Relaxed surfaces of AgAlSe2 (I-42d)

Miller indices refer to the conventional cell with roughly a = 6.0 Å, c = 10.8 Å. A slab's termination, or an adsorbate's site, needn't be the most stable one. Unless it was free, the lattice is the bulk crystal's, which may come from another functional.

A (001) slab with Se10 beyond the crystal's formula (8 Ag, 8 Al and 26 Se atoms), relaxed in r2SCAN+rVV10:
42
Lattice="5.9775 0 0 0 11.9551 0 0 0 30.701" pbc="T T F"
Se 1.793 8.908 8.29
Se 4.053 9.039 8.289
Se 2.929 2.993 8.697
Se 4.817 7.413 9.889
Se 1.037 10.533 9.894
Se 4.4 1.631 9.953
Se 1.459 4.351 9.957
Al 5.919 2.989 11.237
Ag 2.952 6.142 11.234
Ag 2.922 11.79 11.23
Al 5.917 8.97 11.337
Se 1.182 1.422 12.572
Se 4.676 4.55 12.577
Se 1.301 7.553 12.702
Se 4.554 10.374 12.713
Ag 2.926 2.987 13.826
Al 5.976 6.002 13.976
Al 5.859 11.93 13.976
Ag 2.921 8.96 14.251
Se 4.334 1.265 15.28
Se 1.524 4.712 15.281
Se 4.513 7.243 15.42
Se 1.345 10.69 15.421
Ag 5.909 2.995 16.45
Al 2.87 0.025 16.725
Al 2.988 5.953 16.725
Ag 5.915 8.968 16.875
Se 1.565 1.581 17.988
Se 4.29 4.402 17.999
Se 1.687 7.405 18.124
Se 4.171 10.533 18.129
Al 2.929 2.985 19.364
Ag 5.91 0.165 19.471
Ag 5.941 5.813 19.467
Al 2.93 8.966 19.464
Se 4.448 7.604 20.744
Se 1.411 10.324 20.748
Se 4.026 1.422 20.807
Se 1.828 4.542 20.812
Se 5.917 8.962 22.004
Se 1.064 2.916 22.412
Se 4.782 3.047 22.411

A (001) slab with Se6 beyond the crystal's formula (8 Ag, 8 Al and 22 Se atoms), relaxed in r2SCAN+rVV10:
38
Lattice="5.9775 0 0 0 11.9551 0 0 0 30.701" pbc="T T F"
Se 2.921 2.987 8.758
Se 3.908 8.23 9.878
Se 1.938 9.714 9.882
Se 4.358 1.608 10.033
Se 1.492 4.369 10.037
Al 5.911 2.991 11.244
Ag 3.134 6.193 11.298
Al 5.913 8.967 11.267
Ag 2.721 11.749 11.305
Se 1.254 1.513 12.616
Se 4.588 4.466 12.617
Se 1.116 7.403 12.624
Se 4.732 10.529 12.627
Ag 2.925 8.964 13.82
Al 0.006 0.04 14.015
Al 5.842 5.937 14.015
Ag 2.925 2.982 14.054
Se 4.357 7.28 15.32
Se 1.495 10.654 15.317
Se 4.484 1.301 15.384
Se 1.368 4.675 15.381
Ag 5.913 8.973 16.647
Al 2.854 6.018 16.686
Al 2.995 11.915 16.686
Ag 5.913 2.991 16.881
Se 1.743 1.426 18.074
Se 4.105 4.552 18.077
Se 1.599 7.489 18.084
Se 4.243 10.442 18.085
Ag 5.71 0.206 19.396
Al 2.924 2.988 19.434
Ag 0.145 5.762 19.403
Al 2.922 8.965 19.457
Se 4.48 7.586 20.664
Se 1.369 10.347 20.668
Se 4.926 2.241 20.819
Se 0.92 3.725 20.823
Se 5.91 8.968 21.943

A (001) slab (8 Ag, 8 Al and 16 Se atoms), relaxed in r2SCAN+rVV10:
32
Lattice="5.9775 0 0 0 11.9551 0 0 0 27.9841" pbc="T T F"
Ag 0 0 8.504
Se 4.381 1.936 8.484
Se 1.596 10.019 8.484
Ag 2.989 0 9.529
Al 5.386 2.667 10.403
Al 0.592 9.289 10.403
Se 4.612 4.756 11.094
Se 1.365 7.199 11.094
Se 1.26 1.532 11.36
Se 4.717 10.423 11.36
Ag 3.141 3.134 12.505
Ag 2.836 8.821 12.505
Al 0 0 12.705
Al 0 5.978 12.652
Se 4.483 1.346 13.992
Se 1.494 4.643 13.992
Se 4.483 7.312 13.992
Se 1.494 10.609 13.992
Al 2.989 0 15.279
Al 2.989 5.978 15.332
Ag 5.825 3.134 15.479
Ag 0.152 8.821 15.479
Se 1.728 1.532 16.625
Se 4.249 10.423 16.625
Se 4.354 4.756 16.89
Se 1.624 7.199 16.89
Al 3.581 2.667 17.581
Al 2.397 9.289 17.581
Ag 0 0 18.455
Ag 2.989 0 19.48
Se 4.585 1.936 19.501
Se 1.392 10.019 19.501

A (001) slab with Ag6Se4 beyond the crystal's formula (14 Ag, 8 Al and 20 Se atoms), relaxed in r2SCAN+rVV10:
42
Lattice="5.9775 0 0 0 11.9551 0 0 0 33.4178" pbc="T T F"
Ag 2.989 0 9.759
Se 1.431 4.947 11.078
Se 4.547 7.008 11.078
Ag 2.952 2.981 11.216
Ag 3.025 8.974 11.216
Se 4.639 1.135 11.351
Se 1.338 10.82 11.351
Ag 0.131 3.167 12.451
Al 2.989 5.978 12.524
Ag 5.847 8.788 12.451
Al 2.989 0 12.702
Se 1.666 1.533 14.026
Se 4.289 4.483 13.97
Se 1.689 7.472 13.97
Se 4.311 10.422 14.026
Al 3.005 3.007 15.348
Ag 0 5.978 15.322
Al 2.973 8.948 15.348
Ag 0 0 15.358
Se 4.48 1.696 16.713
Se 1.491 4.282 16.705
Se 4.486 7.673 16.705
Se 1.498 10.259 16.713
Ag 2.989 0 18.096
Al 0.016 2.97 18.07
Ag 2.989 5.978 18.059
Al 5.962 8.985 18.07
Se 1.3 1.494 19.448
Se 4.655 4.444 19.392
Se 1.323 7.511 19.392
Se 4.678 10.461 19.448
Al 0 5.978 20.716
Al 0 0 20.894
Ag 3.119 2.81 20.967
Ag 2.858 9.145 20.967
Se 1.65 4.843 22.067
Se 4.327 7.112 22.067
Ag 5.941 2.997 22.202
Ag 0.036 8.958 22.202
Se 4.42 1.03 22.339
Se 1.558 10.925 22.339
Ag 0 5.978 23.659

A (001) slab with Ag2Se2 beyond the crystal's formula (6 Ag, 4 Al and 10 Se atoms), relaxed in r2SCAN+rVV10:
20
Lattice="5.9775 0 0 0 5.9775 0 0 0 27.9841" pbc="T T F"
Se 1.927 1.579 8.53
Se 4.051 4.399 8.53
Ag 0 0 8.614
Ag 0 2.989 9.562
Al 2.989 0 9.921
Se 4.518 1.334 11.282
Se 1.459 4.643 11.282
Al 0 0 12.625
Ag 2.989 2.989 12.624
Se 1.3 1.494 13.992
Se 4.677 4.483 13.992
Ag 2.989 0 15.36
Al 0 2.989 15.359
Se 4.518 1.654 16.702
Se 1.459 4.323 16.702
Al 2.989 2.989 18.063
Ag 0 0 18.422
Ag 0 2.989 19.37
Se 1.927 1.41 19.454
Se 4.051 4.568 19.454

A (001) slab with Se8 beyond the crystal's formula (8 Ag, 8 Al and 24 Se atoms), relaxed in r2SCAN+rVV10:
40
Lattice="5.9775 0 0 0 11.9551 0 0 0 30.701" pbc="T T F"
Se 1.853 2.982 8.313
Se 4.124 2.995 8.313
Se 3.958 8.202 9.942
Se 2.02 9.73 9.942
Se 4.824 1.405 9.963
Se 1.154 4.573 9.963
Ag 3.113 6.038 11.201
Ag 2.865 11.895 11.201
Al 0 2.989 11.341
Al 0 8.966 11.286
Se 1.15 7.344 12.604
Se 4.828 10.589 12.604
Se 1.424 1.57 12.665
Se 4.554 4.408 12.665
Ag 2.989 8.966 13.713
Al 0.143 0.066 14.004
Al 5.835 5.912 14.004
Ag 2.989 2.989 14.267
Se 4.339 7.269 15.271
Se 1.638 10.664 15.271
Se 4.627 1.291 15.429
Se 1.351 4.686 15.429
Ag 0 8.966 16.434
Al 2.846 6.043 16.697
Al 3.131 11.889 16.697
Ag 0 2.989 16.988
Se 1.565 7.547 18.036
Se 4.412 10.385 18.036
Se 1.839 1.366 18.097
Se 4.139 4.612 18.097
Al 2.989 2.989 19.414
Al 2.989 8.966 19.36
Ag 5.853 0.06 19.5
Ag 0.124 5.917 19.5
Se 4.142 7.382 20.738
Se 1.835 10.55 20.738
Se 5.009 2.225 20.759
Se 0.969 3.753 20.759
Se 1.135 8.96 22.388
Se 4.842 8.973 22.388

A (001) slab with Se2 beyond the crystal's formula (5 Ag, 5 Al and 12 Se atoms), relaxed in r2SCAN+rVV10:
22
Lattice="5.9775 0 0 0 5.9775 0 0 0 30.701" pbc="T T F"
Se 4.961 0.682 8.171
Se 1.016 5.295 8.171
Ag 0 2.989 8.688
Al 0 0 10.243
Se 1.369 1.641 11.219
Se 4.609 4.336 11.219
Ag 2.989 0 12.569
Al 0 2.989 12.659
Se 4.477 1.688 13.993
Se 1.501 4.29 13.993
Ag 0 0 15.35
Al 2.989 2.989 15.35
Se 1.688 1.501 16.708
Se 4.29 4.477 16.708
Al 2.989 0 18.042
Ag 0 2.989 18.132
Se 4.336 1.369 19.482
Se 1.641 4.609 19.482
Al 0 0 20.458
Ag 2.989 0 22.013
Se 0.682 1.016 22.53
Se 5.295 4.961 22.53

A (001) slab with Ag2Se4 beyond the crystal's formula (8 Ag, 6 Al and 16 Se atoms, net moment 1 μB), relaxed in r2SCAN+rVV10:
30
Lattice="5.9775 0 0 0 11.9551 0 0 0 25.2673" pbc="T T F"
Se 3.943 2.21 7.252
Se 2.035 3.767 7.252
Al 0 2.989 8.58
Ag 3.472 0.505 9.131
Ag 2.505 5.472 9.131
Se 1.157 1.42 9.95
Se 4.82 4.557 9.95
Se 1.254 7.505 9.889
Se 4.724 10.428 9.889
Ag 2.989 8.966 11.074
Ag 2.989 2.989 11.172
Al 0.134 6.053 11.323
Al 5.844 11.88 11.323
Se 4.498 7.328 12.574
Se 1.479 10.604 12.574
Se 4.468 1.351 12.694
Se 1.51 4.627 12.694
Al 2.855 0.075 13.944
Al 3.123 5.903 13.944
Ag 0 8.966 14.096
Ag 0 2.989 14.194
Se 1.832 7.398 15.318
Se 4.146 10.535 15.318
Se 1.735 1.527 15.378
Se 4.243 4.45 15.378
Ag 5.494 6.483 16.136
Ag 0.484 11.45 16.136
Al 2.989 8.966 16.687
Se 5.024 8.188 18.015
Se 0.954 9.745 18.015

A (001) slab with Al2Se6 beyond the crystal's formula (8 Ag, 10 Al and 22 Se atoms), relaxed in r2SCAN+rVV10:
40
Lattice="5.9775 0 0 0 11.9551 0 0 0 30.701" pbc="T T F"
Se 1.148 11.692 8.834
Se 3.92 4.236 9.737
Se 1.779 7.55 9.713
Se 2.065 1.693 9.904
Al 2.153 9.859 10.083
Se 4.394 10.543 10.235
Ag 5.963 3.184 10.885
Al 3.013 5.906 11.104
Ag 5.953 8.624 11.225
Al 3.313 0.299 11.477
Se 1.466 4.681 12.51
Se 1.677 10.84 12.619
Se 4.387 7.163 12.664
Se 4.722 1.6 12.806
Al 0.026 5.946 13.922
Al 0.108 0.103 14.041
Ag 3.099 9.076 13.961
Ag 2.877 3.145 14.077
Se 1.393 7.472 15.208
Se 4.782 4.483 15.35
Se 4.858 10.461 15.35
Se 1.393 1.495 15.493
Ag 2.877 5.822 16.624
Al 0.108 8.864 16.66
Ag 3.099 11.846 16.74
Al 0.026 3.02 16.779
Se 4.722 7.366 17.895
Se 4.387 1.804 18.037
Se 1.677 10.081 18.081
Se 1.466 4.285 18.191
Al 3.313 8.667 19.224
Ag 5.953 0.343 19.476
Al 3.013 3.06 19.597
Ag 5.963 5.782 19.816
Se 4.394 10.379 20.466
Al 2.153 11.062 20.618
Se 2.065 7.273 20.797
Se 1.779 1.416 20.988
Se 3.92 4.73 20.964
Se 1.148 9.229 21.867

A (001) slab with Al2Se6 beyond the crystal's formula (8 Ag, 10 Al and 22 Se atoms), relaxed in r2SCAN+rVV10:
40
Lattice="5.9775 0 0 0 11.9551 0 0 0 30.701" pbc="T T F"
Se 1.11 11.721 8.872
Se 3.918 4.264 9.729
Se 1.781 7.573 9.733
Se 2.074 1.722 9.903
Al 2.114 9.887 10.126
Se 4.374 10.562 10.188
Ag 5.956 3.198 10.872
Al 3.008 5.915 11.116
Ag 5.871 8.608 11.154
Al 3.334 0.323 11.46
Se 1.468 4.679 12.515
Se 1.712 10.85 12.612
Se 4.388 7.161 12.678
Se 4.746 1.606 12.801
Al 0.041 5.952 13.928
Al 0.126 0.101 14.032
Ag 3.113 9.083 13.967
Ag 2.895 3.148 14.073
Se 1.411 7.476 15.216
Se 4.796 4.483 15.35
Se 4.881 10.461 15.35
Se 1.411 1.49 15.485
Ag 2.895 5.819 16.628
Al 0.126 8.866 16.669
Ag 3.113 11.838 16.734
Al 0.041 3.014 16.773
Se 4.746 7.36 17.9
Se 4.388 1.805 18.023
Se 1.712 10.071 18.089
Se 1.468 4.287 18.186
Al 3.334 8.643 19.241
Ag 5.871 0.359 19.547
Al 3.008 3.051 19.585
Ag 5.956 5.768 19.829
Se 4.374 10.359 20.513
Al 2.114 11.034 20.575
Se 2.074 7.244 20.798
Se 1.781 1.393 20.968
Se 3.918 4.703 20.972
Se 1.11 9.201 21.829

A (001) slab with Al2Se6 beyond the crystal's formula (8 Ag, 10 Al and 22 Se atoms, net moment 2 μB), relaxed in r2SCAN+rVV10:
40
Lattice="5.9775 0 0 0 11.9551 0 0 0 30.701" pbc="T T F"
Se 1.116 11.744 8.896
Se 3.858 4.234 9.689
Se 1.779 7.58 9.736
Se 2.073 1.76 9.926
Al 2.115 9.893 10.147
Se 4.375 10.578 10.162
Ag 5.897 3.301 10.919
Al 2.99 5.898 11.104
Ag 5.854 8.626 11.137
Al 3.345 0.337 11.454
Se 1.483 4.672 12.54
Se 4.401 7.136 12.649
Se 1.737 10.847 12.614
Se 4.765 1.6 12.802
Al 0.046 5.95 13.934
Ag 3.15 9.059 13.943
Al 0.136 0.09 14.031
Ag 2.909 3.115 14.082
Se 1.412 7.49 15.205
Se 4.794 4.483 15.35
Se 4.881 10.461 15.35
Se 1.412 1.476 15.496
Ag 2.909 5.852 16.619
Al 0.136 8.876 16.67
Al 0.046 3.017 16.767
Ag 3.15 11.863 16.758
Se 4.765 7.366 17.899
Se 4.401 1.831 18.052
Se 1.737 10.074 18.087
Se 1.483 4.294 18.161
Al 3.345 8.629 19.247
Ag 5.854 0.34 19.564
Al 2.99 3.068 19.597
Ag 5.897 5.665 19.782
Se 4.375 10.343 20.539
Al 2.115 11.028 20.554
Se 2.073 7.206 20.775
Se 1.779 1.386 20.965
Se 3.858 4.732 21.012
Se 1.116 9.177 21.805
